Relaxed surfaces of WTa7Si16 (P222)

Miller indices refer to the conventional cell with roughly a = 8.2 Å, b = 4.8 Å, c = 8.7 Å. A slab's termination, or an adsorbate's site, needn't be the most stable one. Unless it was free, the lattice is the bulk crystal's, which may come from another functional.

A (111) slab (48 Si, 21 Ta and 3 W atoms), relaxed in r2SCAN with the first 32 atoms held:
72
Lattice="9.7347 0 0 2.3069 9.5413 0 0 0 26.2812" pbc="T T F"
Si 2.472 3.097 11.159
Si 7.342 3.101 11.184
Si 3.612 7.885 11.194
Si 8.498 7.875 11.18
Si 2.277 0.626 11.372
Si 7.133 0.629 11.366
Si 3.415 5.401 11.364
Si 8.292 5.398 11.369
Si 9.57 2.544 12.307
Si 4.7 2.566 12.295
Si 5.85 7.335 12.301
Si 10.737 7.353 12.299
W 0 0 12.672
Ta 4.867 0 12.672
Ta 1.153 4.771 12.672
Ta 6.021 4.771 12.672
Ta 2.435 1.938 13.594
Ta 7.299 1.929 13.613
Ta 3.579 6.707 13.612
Ta 8.463 6.713 13.6
Si 3.749 4.143 13.976
Si 8.627 4.14 13.981
Si 4.908 8.912 13.979
Si 9.764 8.915 13.973
Si 5.035 1.305 14.914
Si 9.899 1.301 14.889
Si 6.191 6.079 14.909
Si 11.04 6.089 14.923
Si 1.108 3.605 15.093
Si 5.985 3.602 15.099
Si 2.277 8.372 15.102
Si 7.133 8.374 15.096
Si 8.211 0.003 7.418
Si 9.966 4.677 7.45
Si 11.092 7.25 7.592
Si 9.781 2.291 7.688
Si 2.393 4.207 8.438
Si 7.247 4.305 8.489
Si 8.335 9.044 8.586
Si 3.603 9.069 8.638
Ta 7.339 1.788 9.019
Ta 8.572 6.503 8.961
Ta 3.517 6.567 9.033
W 2.293 1.764 9.127
Si 4.856 1.189 9.923
Ta 4.75 3.737 9.874
Ta 9.618 3.697 9.922
Si 6.08 5.931 9.918
Ta 5.918 8.49 9.914
Ta 10.809 8.495 9.91
Si 10.987 5.897 10.139
Si 9.798 1.141 10.198
Si 7.208 0.772 16.132
Si 8.376 5.605 16.134
Ta 8.54 3.004 16.341
W 9.722 7.758 16.27
Si 2.376 0.773 16.355
Ta 3.692 2.979 16.39
Si 3.536 5.542 16.354
Ta 4.85 7.75 16.385
Ta 4.924 0.161 17.246
Ta 6.088 4.94 17.235
Ta 9.641 0.178 17.276
Ta 10.816 4.914 17.275
Si 2.289 7.195 17.726
Si 1.195 2.398 17.77
Si 6.047 2.451 17.846
Si 7.221 7.217 17.789
Si 9.445 8.999 18.552
Si 8.291 4.303 18.656
Si 9.554 6.663 18.706
Si 8.292 1.914 18.762
